Relaxed structures: I4/mmm Sr4P2O(101) on C2/c Nb2O5(100)

2 cells of Sr4P2O(101) on 3 of Nb2O5(100), with [010] along [010]; the film is strained by +1.5% and −0.1% in the plane and −0.1% along its normal. The learned potential PET-MAD placed the film on the substrate, for up to three pairs of terminations. DFT then relaxed up to 6 Å on each side of the interface, with the rest of the substrate held and the rest of the film rigid, and the same atoms of each slab alone.

The interface (36 Nb, 100 O, 20 P and 40 Sr atoms), relaxed in r2SCAN+rVV10:
196
Lattice="4.868 0 0 0 16.6342 0 0 0 53.76" pbc="T T F"
O 4.728 2.349 6.67
O 0.142 5.122 6.673
O 4.728 7.894 6.67
O 0.142 10.666 6.673
O 4.728 13.438 6.67
O 0.142 16.211 6.673
Nb 3.782 0.767 7.471
O 2.331 2.125 7.455
Nb 1.077 3.539 7.47
O 2.537 4.896 7.453
Nb 3.782 6.312 7.471
O 2.331 7.67 7.455
Nb 1.077 9.084 7.47
O 2.537 10.441 7.453
Nb 3.782 11.857 7.471
O 2.331 13.214 7.455
Nb 1.077 14.629 7.47
O 2.537 15.986 7.453
O 4.353 0.87 9.262
O 0.513 3.641 9.262
O 4.353 6.415 9.262
O 0.513 9.186 9.262
O 4.353 11.959 9.262
O 0.513 14.73 9.262
O 2.152 0.005 10.598
O 2.714 2.777 10.598
O 2.152 5.55 10.598
O 2.714 8.322 10.598
O 2.152 11.095 10.598
O 2.714 13.867 10.598
Nb 3.685 1.32 10.999
Nb 1.184 4.093 11
Nb 3.685 6.865 10.999
Nb 1.184 9.637 11
Nb 3.685 12.41 10.999
Nb 1.184 15.182 11
O 0.352 2.2 11.805
O 4.516 4.972 11.805
O 0.352 7.744 11.805
O 4.516 10.517 11.805
O 0.352 13.289 11.805
O 4.516 16.061 11.805
O 2.786 1.142 12.897
O 2.082 3.915 12.897
O 2.786 6.687 12.897
O 2.082 9.459 12.897
O 2.786 12.232 12.897
O 2.082 15.004 12.897
Nb 1.259 2.033 13.713
Nb 3.609 4.805 13.713
Nb 1.259 7.578 13.713
Nb 3.609 10.35 13.713
Nb 1.259 13.122 13.713
Nb 3.609 15.895 13.713
O 0.276 0.571 14.095
O 4.592 3.344 14.095
O 0.276 6.116 14.095
O 4.592 8.888 14.095
O 0.276 11.661 14.095
O 4.592 14.433 14.095
O 1.948 2.5 15.434
O 2.92 5.272 15.434
O 1.948 8.045 15.434
O 2.92 10.817 15.434
O 1.948 13.589 15.434
O 2.92 16.362 15.434
O 4.592 1.657 16.774
O 0.276 4.429 16.774
O 4.592 7.201 16.774
O 0.276 9.974 16.774
O 4.592 12.746 16.774
O 0.276 15.518 16.774
Nb 3.609 0.195 17.156
Nb 1.259 2.967 17.156
Nb 3.609 5.739 17.156
Nb 1.259 8.512 17.156
Nb 3.609 11.284 17.156
Nb 1.259 14.057 17.156
O 2.082 1.086 17.971
O 2.786 3.858 17.971
O 2.082 6.63 17.971
O 2.786 9.403 17.971
O 2.082 12.175 17.971
O 2.786 14.947 17.971
O 4.531 0.028 19.05
O 0.337 8.345 19.05
O 0.35 2.8 19.091
O 4.506 5.559 19.074
O 4.519 11.117 19.091
O 0.363 13.876 19.074
Nb 1.208 0.934 19.837
Nb 1.19 6.446 19.81
Nb 3.66 9.251 19.837
Nb 3.679 14.763 19.81
Nb 3.723 3.704 19.988
Nb 1.145 12.021 19.989
O 2.695 2.232 20.317
O 2.148 5.001 20.276
O 2.695 7.785 20.273
O 2.174 10.549 20.317
O 2.72 13.318 20.276
O 2.173 16.102 20.273
O 0.447 6.919 21.532
O 4.422 15.236 21.532
O 0.461 1.322 21.6
O 4.408 9.64 21.6
O 4.309 4.12 21.696
O 0.56 12.437 21.697
O 2.773 6.022 23.213
Nb 1.17 7.058 23.229
O 2.097 14.34 23.213
Nb 3.7 15.375 23.229
O 2.678 0.384 23.403
Nb 1.042 1.394 23.352
O 2.211 3.115 23.45
O 2.193 8.701 23.403
Nb 3.828 9.711 23.352
O 2.66 11.433 23.45
Nb 3.616 4.296 23.63
Nb 1.254 12.613 23.63
O 4.738 2.688 24.102
O 0.133 11.005 24.102
O 0.416 5.657 24.242
O 4.66 8.213 24.183
O 4.455 13.974 24.243
O 0.211 16.53 24.183
O 3.428 4.495 25.542
O 1.443 12.812 25.542
Sr 1.138 3.86 25.807
Sr 3.733 12.177 25.807
Sr 3.894 6.936 26.276
Sr 0.977 15.253 26.276
P 1.225 1.351 27.592
P 3.647 9.668 27.592
Sr 3.601 3.375 27.88
Sr 1.271 11.693 27.88
P 1.142 5.55 28.388
P 3.729 13.867 28.388
Sr 3.613 0.086 29.36
Sr 1.259 8.403 29.36
Sr 1.199 2.862 30.23
O 3.632 3.021 30.216
Sr 3.673 11.179 30.23
O 1.24 11.338 30.216
Sr 3.654 5.509 30.975
Sr 1.22 13.826 30.975
P 1.22 0.073 31.858
P 3.654 8.39 31.858
Sr 3.653 2.153 32.467
Sr 1.219 10.47 32.467
P 1.218 4.233 33.079
P 3.652 12.55 33.079
Sr 1.222 7.117 33.961
Sr 3.655 15.434 33.961
Sr 1.219 1.463 34.763
O 3.653 1.467 34.763
O 1.219 9.784 34.763
Sr 3.653 9.78 34.763
Sr 3.654 4.129 35.564
Sr 1.22 12.446 35.564
P 3.654 7.01 36.447
P 1.22 15.327 36.447
Sr 3.653 0.773 37.056
Sr 1.219 9.091 37.056
P 1.218 2.854 37.668
P 3.652 11.171 37.668
Sr 1.222 5.737 38.55
Sr 3.655 14.054 38.55
Sr 1.219 0.084 39.352
O 3.653 0.087 39.352
O 1.219 8.405 39.352
Sr 3.653 8.401 39.352
Sr 3.654 2.749 40.153
Sr 1.22 11.066 40.153
P 3.654 5.63 41.036
P 1.22 13.947 41.036
Sr 1.219 7.711 41.645
Sr 3.653 16.028 41.645
P 1.218 1.474 42.257
P 3.652 9.791 42.257
Sr 1.222 4.441 43.179
Sr 3.656 12.758 43.179
Sr 3.655 6.99 43.943
Sr 1.221 15.307 43.943
O 1.22 6.971 44.004
O 3.654 15.289 44.004
Sr 3.649 1.421 44.519
Sr 1.215 9.738 44.519
P 3.637 4.317 45.674
P 1.203 12.634 45.674
P 1.219 0.315 46.429
P 3.653 8.632 46.429
Sr 1.228 6.77 46.486
Sr 3.662 15.087 46.486
Sr 1.202 3.034 47.095
Sr 3.636 11.351 47.095

The strained slab of I4/mmm Sr4P2O(101) alone (10 O, 20 P and 40 Sr atoms), relaxed in r2SCAN+rVV10:
70
Lattice="4.868 0 0 0 16.6342 0 0 0 34.56" pbc="T T F"
Sr 1.217 4.003 6.564
Sr 3.653 12.32 6.564
O 3.652 4.583 6.656
O 1.217 12.9 6.656
Sr 3.652 6.678 7.841
Sr 1.217 14.995 7.841
P 1.218 1.355 8.39
P 3.654 9.671 8.39
Sr 3.653 3.179 8.675
Sr 1.22 11.495 8.675
P 1.218 5.53 9.422
P 3.651 13.847 9.422
Sr 3.653 0.132 10.41
Sr 1.219 8.449 10.41
Sr 1.22 2.839 11.101
O 3.653 2.821 11.097
O 1.22 11.138 11.096
Sr 3.654 11.156 11.1
Sr 3.655 5.437 11.897
Sr 1.221 13.754 11.897
P 1.221 0.001 12.78
P 3.655 8.318 12.78
Sr 3.654 2.081 13.389
Sr 1.22 10.398 13.389
P 1.219 4.161 14.001
P 3.653 12.479 14.001
Sr 1.223 7.045 14.883
Sr 3.657 15.362 14.883
Sr 1.22 1.391 15.685
O 3.654 1.395 15.685
O 1.22 9.712 15.685
Sr 3.654 9.709 15.685
Sr 3.655 4.057 16.486
Sr 1.221 12.374 16.486
P 3.655 6.938 17.369
P 1.221 15.255 17.369
Sr 3.654 0.701 17.979
Sr 1.22 9.019 17.979
P 1.219 2.782 18.59
P 3.653 11.099 18.59
Sr 1.223 5.665 19.472
Sr 3.657 13.982 19.472
Sr 1.22 0.012 20.274
O 3.654 0.015 20.274
O 1.22 8.333 20.274
Sr 3.654 8.329 20.274
Sr 3.655 2.677 21.075
Sr 1.221 10.994 21.075
P 3.655 5.559 21.958
P 1.221 13.876 21.958
Sr 1.22 7.639 22.567
Sr 3.654 15.956 22.567
P 1.219 1.402 23.179
P 3.653 9.719 23.179
Sr 1.223 4.369 24.101
Sr 3.657 12.686 24.101
O 1.221 6.9 24.926
Sr 3.656 6.918 24.865
Sr 1.222 15.235 24.865
O 3.655 15.217 24.926
Sr 3.65 1.349 25.441
Sr 1.216 9.666 25.441
P 3.639 4.245 26.596
P 1.204 12.562 26.596
P 1.22 0.243 27.351
Sr 1.229 6.698 27.408
P 3.654 8.56 27.351
Sr 3.663 15.015 27.408
Sr 1.203 2.962 28.017
Sr 3.637 11.279 28.017

The interface (36 Nb, 100 O, 20 P and 40 Sr atoms), relaxed in r2SCAN+rVV10:
196
Lattice="4.868 0 0 0 16.6342 0 0 0 53.76" pbc="T T F"
O 4.728 2.349 6.558
O 0.142 5.122 6.561
O 4.728 7.894 6.558
O 0.142 10.666 6.561
O 4.728 13.438 6.558
O 0.142 16.211 6.561
O 2.331 2.125 7.343
O 2.537 4.896 7.34
O 2.331 7.67 7.343
O 2.537 10.441 7.34
O 2.331 13.214 7.343
O 2.537 15.986 7.34
Nb 3.782 0.767 7.359
Nb 1.077 3.539 7.358
Nb 3.782 6.312 7.359
Nb 1.077 9.084 7.358
Nb 3.782 11.857 7.359
Nb 1.077 14.629 7.358
O 4.353 0.87 9.15
O 4.353 6.415 9.15
O 4.353 11.959 9.15
O 0.513 3.641 9.15
O 0.513 9.186 9.15
O 0.513 14.73 9.15
O 2.152 0.005 10.486
O 2.714 2.777 10.486
O 2.152 5.55 10.486
O 2.714 8.322 10.486
O 2.152 11.095 10.486
O 2.714 13.867 10.486
Nb 3.685 1.32 10.887
Nb 1.184 4.093 10.888
Nb 3.685 6.865 10.887
Nb 1.184 9.637 10.888
Nb 3.685 12.41 10.887
Nb 1.184 15.182 10.888
O 0.352 2.2 11.693
O 4.516 4.972 11.693
O 0.352 7.744 11.693
O 4.516 10.517 11.693
O 0.352 13.289 11.693
O 4.516 16.061 11.693
O 2.786 1.142 12.785
O 2.082 3.915 12.785
O 2.786 6.687 12.785
O 2.082 9.459 12.785
O 2.786 12.232 12.785
O 2.082 15.004 12.785
Nb 1.259 2.033 13.6
Nb 3.609 4.805 13.6
Nb 1.259 7.578 13.6
Nb 3.609 10.35 13.6
Nb 1.259 13.122 13.6
Nb 3.609 15.895 13.6
O 0.276 0.571 13.982
O 4.592 3.344 13.982
O 0.276 6.116 13.982
O 4.592 8.888 13.982
O 0.276 11.661 13.982
O 4.592 14.433 13.982
O 1.948 2.5 15.322
O 2.92 5.272 15.322
O 1.948 8.045 15.322
O 2.92 10.817 15.322
O 1.948 13.589 15.322
O 2.92 16.362 15.322
O 4.592 1.657 16.661
O 0.276 4.429 16.661
O 4.592 7.201 16.661
O 0.276 9.974 16.661
O 4.592 12.746 16.661
O 0.276 15.518 16.661
Nb 3.609 0.195 17.044
Nb 1.259 2.967 17.044
Nb 3.609 5.739 17.044
Nb 1.259 8.512 17.044
Nb 3.609 11.284 17.044
Nb 1.259 14.057 17.044
O 2.082 1.086 17.859
O 2.786 3.858 17.859
O 2.082 6.63 17.859
O 2.786 9.403 17.859
O 2.082 12.175 17.859
O 2.786 14.947 17.859
O 0.339 2.796 18.923
O 4.53 11.113 18.923
O 4.512 0.013 18.977
O 4.517 5.572 18.982
O 0.357 8.331 18.977
O 0.351 13.889 18.982
Nb 1.201 0.902 19.685
Nb 3.655 3.721 19.709
Nb 3.667 9.219 19.685
Nb 1.213 12.038 19.709
Nb 1.127 6.479 19.947
Nb 3.741 14.796 19.947
O 2.695 2.25 20.176
O 2.184 4.996 20.226
O 2.707 7.788 20.185
O 2.173 10.567 20.176
O 2.684 13.314 20.227
O 2.161 16.105 20.185
O 0.438 1.431 21.402
O 4.462 4.12 21.439
O 4.431 9.748 21.402
O 0.407 12.438 21.44
O 0.56 6.841 21.633
O 4.308 15.157 21.633
Nb 1.149 1.497 23.092
Nb 3.756 4.304 23.138
Nb 3.72 9.814 23.092
Nb 1.114 12.621 23.138
O 2.693 0.3 23.178
O 2.515 5.703 23.218
O 2.177 8.617 23.177
O 2.355 14.021 23.218
O 2.409 2.978 23.484
O 2.462 11.295 23.484
Nb 1.195 7.112 23.769
Nb 3.675 15.43 23.768
O 4.521 8.305 24.033
O 0.349 16.623 24.032
O 0.007 2.655 24.066
O 0.058 5.372 24.123
O 4.863 10.972 24.067
O 4.812 13.688 24.122
Sr 1.312 4.072 25.681
Sr 3.559 12.389 25.682
P 1.648 7.047 26.206
P 3.224 15.364 26.206
Sr 0.779 0.652 26.372
Sr 4.094 8.97 26.372
P 3.67 2.973 27.489
P 1.202 11.29 27.489
Sr 3.729 5.853 28.354
Sr 1.144 14.17 28.354
O 1.075 0.1 28.803
O 3.798 8.417 28.802
Sr 3.518 0.286 28.925
Sr 1.355 8.603 28.926
Sr 1.169 2.865 29.698
Sr 3.704 11.183 29.699
P 1.263 5.79 30.623
P 3.61 14.107 30.623
Sr 3.654 7.852 31.199
Sr 1.22 16.169 31.199
P 3.653 1.615 31.811
P 1.219 9.932 31.811
Sr 3.656 4.499 32.693
Sr 1.222 12.816 32.693
Sr 1.22 7.162 33.495
O 3.654 7.166 33.495
O 1.22 15.483 33.495
Sr 3.654 15.479 33.495
Sr 1.22 1.511 34.296
Sr 3.654 9.828 34.296
P 1.22 4.392 35.179
P 3.654 12.709 35.179
Sr 3.654 6.472 35.788
Sr 1.22 14.789 35.788
P 3.653 0.236 36.4
P 1.219 8.553 36.4
Sr 3.656 3.119 37.282
Sr 1.222 11.436 37.282
Sr 1.22 5.783 38.084
O 3.654 5.786 38.084
O 1.22 14.103 38.084
Sr 3.654 14.1 38.084
Sr 1.22 0.131 38.885
Sr 3.654 8.448 38.885
P 1.22 3.012 39.768
P 3.654 11.329 39.768
Sr 3.654 5.093 40.377
Sr 1.22 13.41 40.377
P 1.219 7.173 40.989
P 3.653 15.49 40.989
Sr 3.656 1.739 41.871
Sr 1.222 10.057 41.871
Sr 1.22 4.334 42.654
O 3.655 4.329 42.655
O 1.221 12.646 42.655
Sr 3.655 12.651 42.654
Sr 3.655 7.051 43.362
Sr 1.22 15.368 43.362
P 1.216 1.636 44.359
P 3.651 9.953 44.359
Sr 3.655 3.999 45.082
Sr 1.221 12.316 45.082
P 1.217 5.833 45.365
P 3.651 14.15 45.365
Sr 3.652 0.516 45.967
Sr 1.218 8.833 45.967
O 3.651 2.629 47.092
O 1.217 10.946 47.092
Sr 1.219 3.196 47.222
Sr 3.653 11.513 47.222

The strained slab of I4/mmm Sr4P2O(101) alone (10 O, 20 P and 40 Sr atoms), relaxed in r2SCAN+rVV10:
70
Lattice="4.868 0 0 0 16.6342 0 0 0 34.56" pbc="T T F"
Sr 1.217 4.17 6.577
Sr 3.652 12.487 6.577
Sr 1.221 0.435 7.181
P 1.22 6.894 7.231
Sr 3.655 8.752 7.181
P 3.655 15.211 7.231
P 3.651 2.896 7.971
P 1.218 11.213 7.971
Sr 3.654 5.801 9.135
Sr 1.22 14.118 9.135
O 1.221 0.227 9.627
O 3.654 8.544 9.627
Sr 3.655 0.236 9.695
Sr 1.22 8.554 9.695
Sr 1.222 2.788 10.487
Sr 3.655 11.105 10.487
P 1.22 5.73 11.454
P 3.655 14.047 11.454
Sr 3.655 7.844 11.986
Sr 1.221 16.161 11.986
P 3.654 1.607 12.597
P 1.22 9.924 12.597
Sr 3.657 4.491 13.48
Sr 1.223 12.808 13.48
Sr 1.221 7.154 14.281
O 3.655 7.158 14.281
O 1.221 15.475 14.281
Sr 3.655 15.471 14.281
Sr 1.221 1.503 15.082
Sr 3.655 9.82 15.082
P 1.222 4.384 15.966
P 3.655 12.701 15.966
Sr 3.655 6.464 16.575
Sr 1.221 14.781 16.575
P 3.654 0.227 17.186
P 1.22 8.545 17.186
Sr 3.657 3.111 18.069
Sr 1.223 11.428 18.069
Sr 1.221 5.775 18.87
O 3.655 5.778 18.87
O 1.221 14.095 18.87
Sr 3.655 14.092 18.87
Sr 1.221 0.123 19.671
Sr 3.655 8.44 19.671
P 1.222 3.004 20.555
P 3.655 11.321 20.555
Sr 3.655 5.085 21.164
Sr 1.221 13.402 21.164
P 1.22 7.165 21.775
P 3.654 15.482 21.775
Sr 3.657 1.731 22.658
Sr 1.223 10.049 22.658
Sr 1.222 4.325 23.44
O 3.656 4.321 23.441
O 1.222 12.638 23.441
Sr 3.656 12.643 23.44
Sr 3.656 7.043 24.148
Sr 1.222 15.36 24.148
P 1.218 1.628 25.145
P 3.652 9.945 25.145
Sr 3.656 3.991 25.868
Sr 1.222 12.308 25.868
P 1.218 5.825 26.151
P 3.652 14.142 26.151
Sr 3.654 0.508 26.754
Sr 1.22 8.825 26.754
O 3.652 2.621 27.878
O 1.218 10.938 27.878
Sr 1.22 3.188 28.008
Sr 3.654 11.505 28.008
